Relaxed surfaces of AgMgInSe3 (Cm)

Miller indices refer to the conventional cell with roughly a = 14.3 Å, b = 4.3 Å, c = 6.1 Å, beta = 115.3°. A slab's termination, or an adsorbate's site, needn't be the most stable one. Unless it was free, the lattice is the bulk crystal's, which may come from another functional.

A (010) slab (5 Ag, 5 In, 5 Mg and 15 Se atoms), relaxed in r2SCAN+rVV10:
30
Lattice="6.0424 0 0 -0.0564 12.718 0 0 0 22.862" pbc="T T F"
Se 4.616 6.33 6.751
Se 4.398 2.216 7.097
Se 4.364 10.558 7.09
Mg 5.706 4.252 7.69
In 5.553 8.45 7.712
Ag 5.584 0.034 7.869
Ag 3.375 6.368 9.065
In 3.022 2.134 9.247
Se 1.579 4.34 9.327
Se 1.561 8.47 9.316
Mg 3.037 10.687 9.256
Se 1.617 0.004 9.381
Ag 5.961 0.042 11.431
Se 4.537 2.286 11.431
Mg 0.124 4.327 11.431
Se 4.583 6.361 11.431
In 0.004 8.472 11.431
Se 4.452 10.52 11.431
Se 1.617 0.004 13.481
Se 1.579 4.34 13.535
Se 1.561 8.47 13.546
In 3.022 2.134 13.615
Mg 3.037 10.687 13.606
Ag 3.375 6.368 13.797
Ag 5.584 0.034 14.993
Mg 5.706 4.252 15.172
In 5.553 8.45 15.15
Se 4.398 2.216 15.765
Se 4.364 10.558 15.772
Se 4.616 6.33 16.111

A (001) slab (3 Ag, 3 In, 3 Mg and 9 Se atoms), relaxed in r2SCAN+rVV10 with the first 6 atoms held:
18
Lattice="4.231 0 0 2.1155 7.0523 0 0 0 29.3573" pbc="T T F"
Se 2.116 3.29 12.648
Mg 2.116 5.777 13.112
Se 4.231 6.462 14.378
In 2.116 1.96 14.813
Se 4.231 2.568 16.27
Ag 4.231 5.198 16.709
Se 2.116 0.637 7.111
Mg 2.116 2.848 8.128
Se 4.231 3.944 8.961
In 4.231 6.536 9.298
Se 2.116 7.004 10.856
Ag 4.231 2.575 11.221
Se 2.116 5.797 18.218
Mg 4.231 1.263 18.466
Se 2.116 2.065 19.696
In 2.116 4.579 20.476
Ag 2.116 0.091 21.171
Se 4.231 4.831 22.047

A (51-2) slab (5 Ag, 5 In, 5 Mg and 15 Se atoms), relaxed in r2SCAN+rVV10 with the first 6 atoms held:
30
Lattice="7.3396 0 0 -0.025 10.3979 0 0 0 23.0162" pbc="T T F"
Ag 0.008 0.013 11.507
Se 4.853 0.911 11.482
Mg 4.937 3.468 11.498
Se 2.493 4.353 11.466
In 2.389 6.991 11.46
Se 7.317 7.785 11.556
Se 0.04 7.819 6.825
Se 2.344 4.334 7.137
Se 4.798 0.696 7.151
Mg 2.144 6.768 7.708
In 6.97 10.087 7.815
Ag 4.551 3.147 7.912
Ag 6.37 7.155 9.159
Mg 3.701 0.028 9.345
In 1.149 3.603 9.26
Se 1.28 0.945 9.368
Se 3.695 7.852 9.377
Se 6.106 4.476 9.473
Se 1.283 1.085 13.586
Se 6.174 4.301 13.603
Se 3.7 7.751 13.591
In 3.55 10.365 13.561
Mg 6.202 6.902 13.733
Ag 1.557 3.79 13.955
Mg 7.113 10.127 15.076
In 4.453 3.323 15.218
Ag 1.92 6.609 15.23
Se 4.856 0.795 15.694
Se 7.092 7.809 15.872
Se 2.494 4.35 16.322

A (112) slab (5 Ag, 5 In, 5 Mg and 15 Se atoms), relaxed in r2SCAN+rVV10 with the first 6 atoms held:
30
Lattice="7.3628 0 0 0.0712 10.3977 0 0 0 22.9938" pbc="T T F"
In 4.949 6.934 11.447
Se 2.388 0.797 11.527
Ag 2.455 3.422 11.512
Se 4.974 4.295 11.535
Se 7.392 7.786 11.46
Mg 0.078 10.343 11.547
Se 2.497 0.86 6.841
Se 5.025 4.137 7.155
Se 0.247 7.757 7.156
Mg 2.808 3.154 7.782
In 0.538 10.158 7.827
Ag 5.397 6.63 7.857
Ag 3.376 0.038 9.189
In 6.172 3.467 9.316
Se 1.245 4.334 9.347
Mg 1.26 6.904 9.343
Se 6.086 0.813 9.436
Se 3.658 7.773 9.407
Se 6.093 0.863 13.541
Se 1.158 4.546 13.554
Se 3.691 7.684 13.649
In 3.742 10.306 13.589
Mg 6.251 3.413 13.675
Ag 0.829 7.273 13.943
In 2.763 3.221 14.948
Ag 0.275 9.878 15.195
Mg 5.397 6.767 15.367
Se 2.499 0.802 15.72
Se 4.96 4.251 15.717
Se 0.089 7.645 16.362

A (111) slab (5 Ag, 5 In, 5 Mg and 15 Se atoms), relaxed in r2SCAN+rVV10 with the first 12 atoms held:
30
Lattice="7.3628 0 0 1.2869 7.2633 0 0 0 28.7692" pbc="T T F"
Se 7.477 6.203 11.5
In 6.165 1.488 12.188
Se 1.245 2.299 12.449
Mg 1.293 4.719 13.28
Se 3.675 5.539 13.51
Ag 2.455 0.791 14.263
Se 4.974 1.62 14.54
In 4.949 4.168 15.228
Se 7.392 4.979 15.489
Mg 6.154 0.136 16.32
Se 1.173 0.956 16.549
Ag 1.239 3.471 17.303
Se 7.499 7.155 7.311
Se 1.777 3.453 8.148
Ag 7.008 2.129 8.311
In 1.484 5.808 9.001
Mg 4.769 0.161 9.28
Se 3.686 6.904 9.758
Mg 2.369 2.165 10.209
Se 4.97 2.65 10.23
Ag 4.984 5.134 11.307
Se 3.767 4.251 17.545
In 3.693 6.77 18.293
Se 4.831 0.459 18.449
Mg 4.887 2.828 19.487
Se 7.239 3.739 19.583
Ag 7.835 6.257 19.722
In 1.62 2.246 20.66
Se 2.732 6.934 20.69
Se 3.63 3.328 21.566
